Relaxed surfaces of Si4Mo3Ge2 (P4/nmm)

Miller indices refer to the conventional cell with roughly a = 3.4 Å, c = 22.9 Å. A slab's termination, or an adsorbate's site, needn't be the most stable one. Unless it was free, the lattice is the bulk crystal's, which may come from another functional.

A (001) slab (4 Ge, 6 Mo and 8 Si atoms), relaxed in r2SCAN with the first 10 atoms held:
18
Lattice="3.3993 0 0 0 3.3993 0 0 0 35.9775" pbc="T T F"
Mo 2.549 2.549 12.241
Ge 0.85 0.85 13.406
Ge 2.549 2.549 14.999
Mo 0.85 0.85 16.164
Si 2.549 0.85 18.058
Si 0.85 2.549 18.058
Mo 2.549 2.549 19.96
Si 0.85 0.85 21.104
Si 2.549 2.549 22.582
Mo 0.85 0.85 23.727
Ge 2.549 2.549 7.439
Mo 0.85 0.85 8.485
Si 2.549 0.85 10.358
Si 0.85 2.549 10.358
Si 2.549 0.85 25.618
Si 0.85 2.549 25.618
Mo 2.549 2.549 27.492
Ge 0.85 0.85 28.537
